Relaxed structures from a DFT study of interstitial H in amorphous In-Ga oxide (In:Ga = 1:1)

They can include metastable forms and reference structures, such as a clean host or a free molecule. Learned potentials proposed many of the starting structures, and made any amorphous part.

A periodic cell (Ga36HIn36O108, charge +1), relaxed in HSE06:
181
Lattice="13.2056 0 0 0 13.2056 0 0 0 13.2056" pbc="T T T"
Ga 1.84 6.473 0.187
In 10.495 4.654 0.469
O 6.37 8.433 0.585
Ga 12.542 8.791 0.615
In 1.142 3.297 0.667
O 7.294 3.481 0.745
O 4.526 3.17 0.792
Ga 5.848 4.571 0.852
O 9.088 6.306 0.89
O 2.949 7.659 1.032
Ga 2.44 9.418 1.012
In 6.649 12.732 1.082
O 9.792 2.673 1.25
O 11.799 11.158 1.382
O 1.679 11.971 1.445
O 4.592 0.113 1.544
O 1.658 5.161 1.478
O 0.696 9.491 1.648
In 11.289 1.356 1.743
Ga 7.53 9.364 1.709
O 7.795 11.187 1.8
O 2.176 1.89 1.897
O 9.322 9.068 1.894
Ga 4.028 1.851 2.027
O 5.308 5.896 1.965
In 4.845 7.988 2.04
Ga 10.116 7.295 2.121
O 11.766 8.174 2.145
O 3.789 9.935 2.139
O 11.21 5.484 2.168
O 12.868 2.749 2.251
In 9.827 11.096 2.375
Ga 0.169 11.542 2.411
In 8.084 2.658 2.542
O 7.018 0.904 2.715
In 3.639 11.877 2.71
O 10.093 13.195 2.706
O 12.838 0.108 2.961
Ga 0.828 1.522 3.121
O 6.511 8.823 3.136
O 6.898 4.259 3.317
In 2.284 5.808 3.426
Ga 13.01 8.697 3.432
In 12 4.358 3.645
O 4.494 1.87 3.819
Ga 5.43 5.429 3.753
O 9.406 7.014 3.804
O 3.975 7.135 3.803
O 0.94 7.383 3.925
O 9.492 3.385 3.989
O 0.198 10.514 3.992
O 3.841 4.52 4.096
Ga 5.92 0.711 4.197
In 8.464 5.245 4.196
O 2.265 12.326 4.199
O 5.074 12.234 4.347
O 10.38 11.07 4.52
In 11.135 13.116 4.497
O 0.761 4.726 4.558
O 1.502 1.787 4.777
O 6.596 6.527 4.832
Ga 7.046 8.351 4.795
O 11.941 2.586 4.877
O 11.81 8.664 4.955
O 11.493 5.737 5.228
Ga 10.229 7.698 5.328
O 7.597 11.72 5.287
Ga 4.159 3.172 5.353
Ga 2.602 0.469 5.455
Ga 10.167 2.551 5.489
O 8.657 8.913 5.474
Ga 1.549 11.031 5.452
O 9.628 0.79 5.631
In 3.925 8.062 5.627
In 0.161 6.579 5.718
Ga 11.979 10.449 5.69
Ga 5.851 11.15 5.654
O 6.735 1.237 5.751
O 5.723 9.282 5.76
O 12.47 12.37 5.81
Ga 9.063 10.663 5.891
In 0.555 3.231 6.031
O 5.795 3.831 5.968
O 2.808 9.762 5.953
O 8.719 5.315 6.172
O 3.769 1.536 6.333
Ga 8.058 0.132 6.43
O 2.253 6.844 6.366
O 0.341 10.302 6.729
O 2.985 3.87 6.823
O 2.102 12.425 6.763
In 6.769 5.653 6.86
In 10.592 5.184 7.125
O 4.794 6.619 7.067
O 10.447 7.345 7.088
O 10.636 10.329 7.083
Ga 6.627 2.685 7.205
O 10.262 3.102 7.19
Ga 3.217 5.629 7.405
O 5.497 11.681 7.42
O 0.348 1.865 7.538
O 12.945 4.708 7.544
O 0.034 7.654 7.533
O 8.596 11.8 7.508
In 1.681 8.953 7.659
In 13.046 13.086 7.654
O 7.871 1.344 8.015
Ga 3.429 2.282 8.094
O 7.341 7.268 8.115
In 3.574 12.008 8.221
O 7.184 4.194 8.269
O 11.024 0.021 8.382
O 5.245 2.422 8.435
In 11.427 8.574 8.433
O 3.549 8.825 8.608
Ga 10.265 11.563 8.578
In 5.466 8.004 8.722
In 9.824 1.762 8.756
In 7.032 11.282 8.913
O 10.04 5.673 9.042
In 0.469 6.156 9.014
O 3.41 0.635 9.098
In 13.101 3.163 9.147
O 2.511 5.747 9.09
Ga 8.737 6.989 9.251
O 0.842 12.409 9.32
O 2.192 2.896 9.383
O 9.711 8.469 9.636
O 11.57 10.498 9.588
O 1.196 9.604 9.705
O 11.022 3.238 9.799
O 6.343 9.588 9.789
In 6.196 1.409 9.903
O 5.32 6.375 9.964
O 12.467 7.486 9.961
O 8.977 11.335 10.001
Ga 0.058 10.971 10.137
O 3.943 11.262 10.114
In 6.444 4.67 10.164
In 1.769 0.949 10.388
O 6.786 12.724 10.396
O 13.05 1.569 10.495
O 0.486 4.688 10.532
Ga 2.433 4.417 10.586
Ga 10.064 4.795 10.622
In 3.049 9.447 10.605
O 9.582 1.027 10.803
O 7.241 2.901 10.806
O 8.235 5.902 10.806
O 4.379 4.084 10.937
In 9.833 9.734 11.253
Ga 8.689 12.691 11.352
In 11.374 2.012 11.573
Ga 4.49 6.453 11.589
In 4.521 12.523 11.633
O 4.988 1.303 11.668
Ga 12.082 7.208 11.666
O 4.446 8.336 11.655
O 10.992 5.806 11.91
O 2.746 5.921 11.901
In 6.16 9.56 11.915
O 9.797 3.566 12.02
H 12.811 4.131 12.016
O 8.132 8.861 12.031
O 13.126 11.477 11.983
O 2.515 13.106 12.012
O 2.24 2.958 12.13
Ga 4.084 2.787 12.202
O 11.417 8.83 12.381
O 9.938 11.557 12.37
In 8.218 2.347 12.504
O 2.416 10.192 12.549
O 5.97 5.716 12.553
In 7.779 6.909 12.647
O 12.517 3.593 12.794
O 5.705 11.374 12.839
Ga 1.571 11.812 12.819
O 7.91 0.347 12.863
O 0.26 7.335 12.944
Ga 11.6 12.012 12.92
O 11.773 0.621 13.101

A periodic cell (Ga36HIn36O108, charge +1), relaxed in r2SCAN:
181
Lattice="13.2056 0 0 0 13.2056 0 0 0 13.2056" pbc="T T T"
Ga 1.819 6.464 0.177
In 10.612 4.637 0.45
In 1.022 3.285 0.63
O 6.381 8.393 0.58
Ga 12.537 8.89 0.635
O 7.213 3.372 0.741
O 4.443 3.22 0.843
Ga 5.841 4.545 0.855
O 9.093 6.27 0.901
Ga 2.462 9.367 1.04
O 2.959 7.601 1.06
In 6.611 12.717 1.069
O 9.759 2.631 1.189
O 1.606 5.145 1.45
O 11.87 11.088 1.387
O 1.717 11.967 1.455
O 4.573 0.126 1.552
In 11.297 1.371 1.722
Ga 7.548 9.352 1.685
O 0.733 9.48 1.698
O 7.802 11.179 1.767
O 2.13 1.887 1.857
O 9.345 9.056 1.858
Ga 3.98 1.854 2.04
O 5.356 5.883 1.976
Ga 10.136 7.274 2.107
In 4.871 7.965 2.058
O 11.781 8.177 2.141
O 11.197 5.497 2.206
O 3.802 9.896 2.175
O 12.835 2.753 2.331
In 9.842 11.083 2.349
Ga 0.217 11.543 2.442
In 8.098 2.613 2.53
O 7.026 0.855 2.73
In 3.642 11.862 2.704
O 10.095 13.182 2.672
O 12.846 0.094 2.962
Ga 0.829 1.517 3.125
O 6.529 8.842 3.132
O 6.906 4.203 3.33
In 2.28 5.795 3.376
Ga 13.032 8.701 3.42
In 11.957 4.319 3.679
O 4.457 1.831 3.837
Ga 5.434 5.389 3.764
O 9.383 7.045 3.788
O 3.987 7.096 3.816
O 0.994 7.415 3.918
O 9.565 3.366 3.963
O 3.826 4.479 4.05
O 0.197 10.514 4.025
In 8.492 5.234 4.138
Ga 5.914 0.694 4.2
O 2.248 12.325 4.194
O 5.057 12.22 4.356
O 10.381 11.068 4.521
In 11.127 13.138 4.485
O 0.747 4.758 4.557
O 1.562 1.813 4.751
O 6.61 6.513 4.81
Ga 7.058 8.342 4.787
O 11.958 2.558 4.954
O 11.832 8.644 4.965
O 11.465 5.753 5.237
Ga 4.13 3.155 5.335
Ga 10.226 7.692 5.316
O 7.58 11.728 5.317
Ga 2.627 0.469 5.439
Ga 10.166 2.543 5.526
O 8.66 8.923 5.473
Ga 1.547 11.046 5.469
O 9.595 0.786 5.628
In 3.91 8.055 5.628
In 0.141 6.618 5.675
Ga 11.979 10.46 5.675
Ga 5.826 11.129 5.664
O 6.711 1.248 5.762
O 5.724 9.255 5.769
O 12.466 12.382 5.799
Ga 9.059 10.67 5.901
In 0.633 3.251 6.026
O 5.752 3.842 5.956
O 2.814 9.78 5.972
O 8.719 5.264 6.13
O 3.772 1.535 6.363
O 2.213 6.876 6.418
Ga 8.034 0.134 6.454
O 2.897 3.877 6.784
In 6.767 5.641 6.826
O 0.328 10.333 6.761
O 2.085 12.455 6.765
In 10.566 5.186 7.132
O 4.767 6.581 7.058
O 10.379 7.358 7.09
O 10.646 10.355 7.094
Ga 6.609 2.694 7.2
O 10.259 3.092 7.233
Ga 3.181 5.626 7.417
O 5.442 11.665 7.41
O 0.418 1.83 7.5
O 13.175 7.679 7.506
O 8.586 11.782 7.548
O 12.923 4.695 7.588
In 1.663 8.948 7.658
In 13.046 13.064 7.656
O 7.833 1.323 8.034
Ga 3.385 2.301 8.09
O 7.323 7.273 8.072
O 7.25 4.188 8.234
In 3.526 12.023 8.254
O 11.006 0.061 8.403
O 5.188 2.586 8.437
In 11.392 8.619 8.402
O 3.505 8.726 8.639
Ga 10.236 11.609 8.605
In 5.45 7.981 8.718
In 9.764 1.798 8.831
In 6.977 11.292 8.92
O 10.052 5.73 9.047
In 0.413 6.191 8.975
In 13.039 3.097 9.071
O 2.426 5.69 9.105
O 3.463 0.68 9.158
Ga 8.725 7.036 9.211
O 0.881 12.401 9.323
O 2.132 2.926 9.368
O 9.646 8.561 9.58
O 11.527 10.548 9.637
O 1.135 9.553 9.711
O 11.02 3.286 9.821
O 6.339 9.559 9.795
In 6.026 1.439 9.901
O 5.262 6.312 9.927
O 12.412 7.491 9.95
In 6.463 4.649 10.134
Ga 0.061 10.973 10.139
O 3.803 11.207 10.119
O 8.915 11.454 10.09
O 6.383 12.693 10.289
In 1.772 0.976 10.441
O 13.03 1.553 10.467
Ga 2.492 4.38 10.598
O 0.442 4.673 10.578
Ga 10.037 4.862 10.633
In 3 9.369 10.628
O 7.272 2.853 10.716
O 8.207 5.955 10.769
O 9.65 1.075 10.903
O 4.384 4.034 10.963
In 9.835 9.758 11.251
H 13.117 4.481 11.393
Ga 8.898 12.704 11.502
In 11.435 2.121 11.648
Ga 4.499 6.416 11.593
In 4.563 12.501 11.56
Ga 12.087 7.278 11.685
O 4.449 8.29 11.668
O 5.012 1.314 11.792
O 2.728 5.9 11.883
O 10.995 5.875 11.902
In 6.157 9.546 11.923
O 9.715 3.666 12.012
O 13.194 11.445 11.991
O 2.557 13.109 12.031
O 2.201 2.936 12.093
O 8.154 8.882 12.063
Ga 4.052 2.766 12.269
O 11.43 8.895 12.382
In 8.212 2.342 12.467
O 5.98 5.673 12.539
O 10.031 11.536 12.461
O 2.433 10.137 12.579
In 7.794 6.9 12.658
O 7.881 0.312 12.821
Ga 1.645 11.79 12.825
O 12.41 3.579 12.866
O 0.283 7.407 12.934
O 5.658 11.337 12.873
Ga 11.71 12.006 12.953
O 11.869 0.606 13.109

A periodic cell (Ga36HIn36O108, charge +1), relaxed in HSE06:
181
Lattice="13.2056 0 0 0 13.2056 0 0 0 13.2056" pbc="T T T"
Ga 1.844 6.461 0.185
In 10.627 4.639 0.445
In 1.026 3.307 0.646
O 6.381 8.416 0.581
Ga 12.555 8.817 0.622
O 7.227 3.409 0.747
O 4.47 3.205 0.841
Ga 5.835 4.558 0.855
O 9.124 6.297 0.87
O 2.98 7.626 1.025
Ga 2.46 9.383 1.029
In 6.616 12.729 1.043
O 9.75 2.632 1.202
O 11.858 11.112 1.41
O 1.708 11.947 1.45
O 1.628 5.158 1.472
O 4.581 0.122 1.567
In 11.291 1.38 1.721
Ga 7.543 9.365 1.695
O 0.725 9.454 1.676
O 7.805 11.191 1.745
O 2.133 1.906 1.869
O 9.334 9.063 1.894
Ga 3.985 1.852 2.041
O 5.345 5.89 1.983
Ga 10.126 7.271 2.119
In 4.866 7.972 2.057
O 11.777 8.158 2.135
O 11.183 5.474 2.21
O 3.804 9.909 2.155
O 12.829 2.75 2.331
In 9.837 11.085 2.354
Ga 0.207 11.551 2.444
In 8.087 2.638 2.534
O 7.029 0.875 2.704
In 3.652 11.86 2.707
O 10.114 13.177 2.669
O 12.851 0.098 2.97
Ga 0.823 1.524 3.122
O 6.531 8.823 3.128
O 6.916 4.232 3.334
In 2.283 5.79 3.409
Ga 13.026 8.697 3.413
In 11.973 4.337 3.682
O 4.483 1.85 3.828
Ga 5.442 5.397 3.764
O 9.397 7.013 3.803
O 3.966 7.119 3.809
O 0.961 7.39 3.917
O 9.526 3.361 3.988
O 0.211 10.506 4.009
O 3.841 4.503 4.092
Ga 5.926 0.696 4.183
In 8.487 5.225 4.187
O 2.275 12.308 4.202
O 5.09 12.212 4.325
O 10.377 11.06 4.515
In 11.12 13.112 4.476
O 0.754 4.745 4.568
O 1.529 1.794 4.761
O 6.594 6.513 4.834
Ga 7.047 8.335 4.79
O 11.954 2.593 4.945
O 11.818 8.655 4.949
Ga 4.155 3.151 5.347
O 11.484 5.735 5.258
Ga 10.223 7.704 5.318
O 7.603 11.718 5.316
Ga 2.601 0.462 5.448
Ga 10.174 2.539 5.522
O 8.653 8.914 5.472
Ga 1.559 11.025 5.463
O 9.62 0.781 5.623
In 3.91 8.039 5.635
Ga 5.848 11.127 5.637
In 0.147 6.609 5.685
O 5.712 9.259 5.739
Ga 11.979 10.453 5.677
O 6.718 1.223 5.755
O 12.45 12.373 5.797
Ga 9.064 10.658 5.9
In 0.603 3.239 6.025
O 5.78 3.822 5.971
O 2.801 9.744 5.979
O 8.7 5.281 6.168
O 3.755 1.532 6.345
Ga 8.054 0.136 6.447
O 2.218 6.843 6.401
O 0.33 10.322 6.74
O 2.932 3.866 6.807
O 2.095 12.429 6.761
In 6.751 5.64 6.858
In 10.555 5.189 7.135
O 4.763 6.588 7.074
O 10.405 7.355 7.083
O 10.64 10.348 7.09
Ga 6.618 2.678 7.219
O 10.263 3.102 7.223
Ga 3.184 5.619 7.42
O 5.461 11.643 7.383
O 0.387 1.835 7.505
O 13.194 7.678 7.504
O 12.943 4.688 7.601
O 8.579 11.776 7.551
In 13.015 13.074 7.639
In 1.657 8.961 7.667
O 7.881 1.347 8.008
Ga 3.384 2.3 8.086
O 7.304 7.269 8.107
In 3.582 12.045 8.21
O 7.187 4.194 8.273
O 10.992 0.048 8.394
O 5.196 2.493 8.426
In 11.387 8.601 8.409
Ga 10.223 11.6 8.605
In 5.437 7.983 8.748
O 3.486 8.7 8.654
In 9.8 1.797 8.817
In 6.978 11.301 8.915
O 10.011 5.709 9.043
In 0.436 6.187 8.961
O 3.389 0.668 9.11
In 13.067 3.109 9.086
O 2.431 5.682 9.107
Ga 8.707 7.027 9.241
O 0.789 12.412 9.315
O 2.138 2.921 9.384
O 9.659 8.535 9.6
O 11.505 10.529 9.632
O 1.125 9.567 9.71
O 11.036 3.284 9.817
O 6.319 9.585 9.791
O 12.42 7.468 9.929
In 6.045 1.476 9.953
O 5.266 6.326 9.957
Ga 0.032 10.969 10.14
O 3.755 11.227 10.079
O 8.905 11.466 10.098
In 6.463 4.672 10.177
O 6.299 12.709 10.21
In 1.743 0.926 10.393
O 13.044 1.584 10.484
Ga 2.509 4.378 10.607
O 0.456 4.686 10.579
Ga 10.058 4.847 10.629
In 2.991 9.395 10.615
O 7.262 2.88 10.775
O 8.206 5.961 10.798
O 9.679 1.084 10.889
O 4.398 4.013 10.954
In 9.834 9.75 11.253
H 13.133 4.495 11.386
In 4.54 12.498 11.517
Ga 8.95 12.719 11.506
Ga 4.502 6.465 11.612
O 4.453 8.332 11.648
In 11.449 2.128 11.651
Ga 12.094 7.262 11.661
O 4.974 1.302 11.783
O 2.754 5.905 11.891
O 11.022 5.852 11.887
In 6.162 9.565 11.921
O 9.737 3.658 12.015
O 8.145 8.886 12.049
O 13.185 11.456 11.99
O 2.536 13.104 12
O 2.209 2.994 12.129
Ga 4.044 2.768 12.272
O 11.445 8.874 12.371
O 10.051 11.525 12.444
In 8.233 2.36 12.499
O 5.972 5.706 12.557
O 2.423 10.147 12.566
In 7.794 6.918 12.668
O 7.88 0.325 12.786
O 5.667 11.369 12.827
Ga 1.636 11.793 12.819
O 12.412 3.567 12.889
O 0.287 7.365 12.92
Ga 11.715 12.003 12.972
O 11.829 0.607 13.113

A periodic cell (Ga36HIn36O108, charge +1), relaxed in r2SCAN:
181
Lattice="13.2056 0 0 0 13.2056 0 0 0 13.2056" pbc="T T T"
Ga 1.834 6.444 0.168
In 10.428 4.669 0.503
O 6.359 8.433 0.573
Ga 12.544 8.768 0.608
In 1.159 3.258 0.651
O 4.472 3.212 0.805
O 7.248 3.419 0.755
Ga 5.847 4.571 0.85
O 9.092 6.394 0.874
O 2.956 7.611 1.016
Ga 2.438 9.37 1.023
In 6.582 12.756 1.056
O 9.768 2.622 1.171
O 11.79 11.16 1.4
O 1.678 11.946 1.443
O 4.553 0.119 1.532
O 1.63 5.135 1.466
In 11.293 1.367 1.749
Ga 7.477 9.45 1.669
O 0.68 9.453 1.671
O 9.296 9.204 1.81
O 7.746 11.26 1.832
O 2.175 1.848 1.884
Ga 4.024 1.857 2.025
O 5.411 5.858 2.051
Ga 9.993 7.489 2.088
In 4.864 7.946 2.056
O 11.751 8.06 2.107
O 3.804 9.928 2.104
O 12.899 2.721 2.271
O 10.814 5.237 2.442
In 9.79 11.205 2.38
Ga 0.17 11.514 2.416
In 8.131 2.567 2.545
O 6.98 0.877 2.722
In 3.616 11.861 2.699
O 10.058 0.07 2.761
O 12.846 0.088 2.96
Ga 0.866 1.47 3.147
O 6.502 8.899 3.122
O 7.201 4.29 3.361
In 2.331 5.827 3.398
Ga 12.967 8.667 3.428
In 12.105 4.208 3.679
O 3.814 7.287 3.738
O 4.49 1.885 3.822
Ga 5.664 5.269 3.804
O 9.324 7.2 3.785
O 0.852 7.314 3.896
O 9.639 3.124 3.976
In 9.009 5.163 3.957
O 0.182 10.489 4
O 3.933 4.562 4.064
Ga 5.912 0.716 4.218
O 2.232 12.324 4.189
O 5.001 12.277 4.408
O 0.837 4.675 4.549
O 10.374 11.117 4.527
In 11.195 13.171 4.523
O 1.612 1.784 4.768
O 6.478 6.62 4.84
Ga 7.046 8.38 4.762
O 11.759 8.682 4.936
O 12.038 2.422 4.963
O 11.5 5.603 5.195
Ga 4.131 3.19 5.322
Ga 10.133 7.817 5.344
O 7.556 11.784 5.301
Ga 2.693 0.437 5.448
O 8.609 8.995 5.525
Ga 1.546 11.029 5.461
Ga 10.245 2.463 5.569
In 3.965 8.055 5.605
O 6.767 1.302 5.737
In 0.143 6.515 5.707
Ga 11.985 10.46 5.678
Ga 5.816 11.167 5.684
O 9.674 0.716 5.763
O 5.735 9.305 5.781
O 12.527 12.361 5.814
O 5.785 3.872 5.883
O 2.831 9.779 5.949
Ga 9.055 10.742 5.898
O 8.798 5.337 5.971
In 0.701 3.213 6.08
O 3.828 1.537 6.357
O 2.244 6.858 6.363
Ga 8.035 0.143 6.46
In 6.868 5.68 6.716
O 0.341 10.285 6.743
O 2.933 3.869 6.774
O 2.12 12.438 6.771
Ga 6.641 2.73 7.138
In 10.572 5.183 7.099
O 4.804 6.591 7.058
O 10.438 7.348 7.059
O 10.651 10.345 7.087
O 10.25 3.096 7.239
Ga 3.221 5.633 7.385
O 5.474 11.717 7.444
O 12.968 4.689 7.531
O 0.006 7.629 7.51
O 8.6 11.798 7.528
O 0.418 1.835 7.576
In 1.696 8.902 7.62
In 13.082 13.064 7.676
O 7.811 1.317 8.051
Ga 3.463 2.273 8.1
O 7.325 4.212 8.132
O 7.378 7.252 8.057
In 3.523 11.971 8.277
O 11.053 0.032 8.432
O 5.258 2.622 8.435
In 11.439 8.594 8.409
O 3.554 8.799 8.598
Ga 10.274 11.578 8.593
In 5.482 7.975 8.668
In 9.783 1.754 8.796
In 7.015 11.266 8.913
O 10.087 5.7 9.038
In 0.458 6.146 9.009
In 13.072 3.142 9.146
O 2.517 5.732 9.076
O 3.567 0.644 9.173
Ga 8.754 7.005 9.222
O 0.946 12.397 9.334
O 2.215 2.884 9.366
O 9.706 8.502 9.605
O 11.578 10.519 9.61
O 1.179 9.568 9.682
In 6.138 1.387 9.825
O 11.011 3.239 9.826
O 6.366 9.538 9.764
O 5.352 6.342 9.927
In 6.461 4.627 10.011
O 12.451 7.486 9.955
O 8.964 11.363 10.024
Ga 0.089 10.968 10.137
O 3.941 11.195 10.143
In 1.811 0.987 10.436
O 6.692 12.699 10.402
O 13.056 1.556 10.522
O 0.479 4.671 10.534
Ga 2.427 4.409 10.567
Ga 10.043 4.813 10.622
In 3.025 9.373 10.609
O 7.276 2.877 10.686
O 9.571 1.029 10.843
O 8.231 5.902 10.766
O 4.384 4.109 10.948
In 9.844 9.746 11.251
Ga 8.7 12.679 11.393
Ga 4.497 6.371 11.548
In 11.367 2.028 11.606
O 4.444 8.265 11.637
In 4.577 12.535 11.581
O 5.061 1.334 11.714
Ga 12.073 7.203 11.66
O 10.978 5.809 11.938
O 2.725 5.896 11.873
In 6.125 9.544 11.886
O 9.748 3.603 12.02
O 8.127 8.888 12.024
O 13.147 11.473 11.982
O 2.563 13.087 12.026
O 2.242 2.894 12.091
H 12.768 4.164 12.067
Ga 4.102 2.793 12.205
O 11.416 8.831 12.38
O 9.951 11.561 12.408
In 8.171 2.346 12.454
O 2.377 10.125 12.548
O 5.963 5.715 12.572
In 7.749 6.926 12.61
O 12.487 3.618 12.848
O 5.682 11.347 12.85
Ga 1.608 11.785 12.811
O 7.894 0.337 12.863
O 0.254 7.31 12.936
Ga 11.629 12.009 12.927
O 11.82 0.62 13.114

A periodic cell (Ga36HIn36O108, charge +1), relaxed in HSE06:
181
Lattice="13.2056 0 0 0 13.2056 0 0 0 13.2056" pbc="T T T"
Ga 1.853 6.447 0.175
In 10.443 4.674 0.507
O 6.357 8.46 0.578
Ga 12.551 8.729 0.601
In 1.171 3.28 0.661
O 4.508 3.187 0.788
O 7.263 3.464 0.765
Ga 5.838 4.584 0.846
O 9.125 6.414 0.859
O 2.972 7.641 0.983
Ga 2.434 9.391 1.007
In 6.594 12.772 1.04
O 9.754 2.626 1.188
O 11.771 11.179 1.405
O 1.665 11.937 1.435
O 4.565 0.117 1.542
O 1.655 5.149 1.481
In 11.284 1.375 1.742
O 0.674 9.44 1.651
Ga 7.464 9.465 1.686
O 9.279 9.216 1.844
O 7.745 11.273 1.822
O 2.18 1.871 1.893
Ga 4.03 1.857 2.022
O 5.397 5.863 2.055
Ga 9.985 7.507 2.097
In 4.852 7.953 2.054
O 11.746 8.057 2.103
O 3.802 9.944 2.085
O 12.893 2.715 2.264
O 10.82 5.2 2.446
In 9.783 11.213 2.391
Ga 0.158 11.516 2.41
In 8.116 2.603 2.555
O 6.984 0.903 2.707
In 3.627 11.861 2.698
O 10.082 0.067 2.758
O 12.85 0.088 2.96
Ga 0.859 1.474 3.137
O 6.498 8.878 3.122
O 7.212 4.328 3.37
In 2.327 5.822 3.431
Ga 12.961 8.659 3.431
In 12.116 4.204 3.682
O 3.788 7.305 3.73
O 4.512 1.904 3.81
Ga 5.668 5.287 3.804
O 9.353 7.18 3.796
O 0.816 7.285 3.91
O 9.602 3.127 4.002
In 9.02 5.16 3.993
O 0.193 10.481 3.983
O 3.945 4.581 4.097
Ga 5.921 0.722 4.208
O 2.259 12.301 4.195
O 5.032 12.273 4.379
O 10.366 11.123 4.521
In 11.196 13.162 4.515
O 0.84 4.651 4.552
O 1.578 1.759 4.772
Ga 7.024 8.38 4.774
O 12.031 2.426 4.949
O 6.455 6.626 4.869
O 11.738 8.706 4.918
O 11.515 5.558 5.222
Ga 4.149 3.187 5.332
Ga 10.127 7.844 5.349
O 7.571 11.78 5.296
Ga 2.663 0.427 5.455
O 8.597 8.995 5.519
Ga 1.555 11.003 5.451
Ga 10.251 2.461 5.567
In 3.958 8.036 5.608
O 6.766 1.281 5.741
In 0.146 6.484 5.728
Ga 11.982 10.46 5.681
Ga 5.834 11.173 5.665
O 9.689 0.715 5.754
O 5.713 9.317 5.757
O 12.51 12.355 5.814
O 5.8 3.854 5.904
Ga 9.057 10.742 5.893
O 8.776 5.348 5.996
O 2.814 9.738 5.954
In 0.687 3.199 6.081
O 3.806 1.53 6.336
O 2.248 6.818 6.343
Ga 8.052 0.148 6.455
In 6.851 5.677 6.742
O 0.341 10.272 6.72
O 2.959 3.854 6.791
O 2.128 12.403 6.763
O 10.468 7.344 7.046
In 10.549 5.185 7.102
O 4.796 6.602 7.074
O 10.639 10.338 7.077
Ga 6.638 2.714 7.158
O 10.258 3.102 7.232
Ga 3.223 5.621 7.386
O 5.497 11.704 7.43
O 13.006 4.684 7.537
O 0.026 7.623 7.512
O 8.594 11.799 7.522
O 0.393 1.838 7.579
In 1.688 8.912 7.629
In 13.055 13.073 7.662
O 7.853 1.344 8.039
Ga 3.461 2.256 8.1
O 7.363 7.246 8.087
O 7.252 4.219 8.172
In 3.567 11.979 8.234
O 11.042 0.015 8.418
O 5.268 2.504 8.432
In 11.438 8.566 8.42
O 3.541 8.79 8.607
Ga 10.27 11.56 8.584
In 5.469 7.976 8.691
In 9.82 1.749 8.783
In 7.029 11.266 8.909
O 10.047 5.678 9.035
In 0.487 6.14 9.004
O 3.47 0.619 9.121
O 2.53 5.728 9.079
In 13.096 3.155 9.158
Ga 8.733 6.993 9.255
O 0.861 12.404 9.326
O 2.223 2.879 9.379
O 9.72 8.468 9.627
O 11.572 10.489 9.588
O 1.182 9.586 9.682
O 11.025 3.238 9.822
O 6.347 9.56 9.76
In 6.218 1.408 9.862
O 12.462 7.46 9.944
O 5.362 6.365 9.961
O 8.975 11.342 10.01
In 6.459 4.65 10.062
Ga 0.063 10.961 10.135
O 3.937 11.222 10.113
In 1.781 0.948 10.388
O 6.753 12.714 10.38
O 13.064 1.582 10.533
O 0.498 4.678 10.528
Ga 2.442 4.406 10.576
Ga 10.065 4.801 10.625
In 3.027 9.411 10.596
O 9.586 1.029 10.819
O 7.27 2.91 10.758
O 8.235 5.905 10.801
O 4.402 4.1 10.938
In 9.837 9.735 11.25
Ga 8.698 12.69 11.363
In 11.373 2.025 11.598
Ga 4.497 6.424 11.567
Ga 12.082 7.191 11.648
O 4.444 8.311 11.625
In 4.542 12.536 11.572
O 5.025 1.316 11.662
O 11.005 5.786 11.934
O 2.748 5.9 11.884
In 6.131 9.56 11.886
O 9.78 3.593 12.03
O 8.116 8.88 12.007
O 13.124 11.478 11.979
O 2.532 13.085 11.999
O 2.257 2.942 12.118
H 12.771 4.162 12.084
Ga 4.105 2.79 12.189
O 11.422 8.813 12.372
O 9.942 11.557 12.378
In 8.199 2.365 12.499
O 2.372 10.147 12.534
O 5.956 5.753 12.591
In 7.752 6.936 12.629
O 7.89 0.358 12.842
O 5.692 11.378 12.811
Ga 1.582 11.792 12.805
O 12.503 3.612 12.859
O 0.26 7.288 12.93
Ga 11.607 12.009 12.928
O 11.777 0.621 13.111
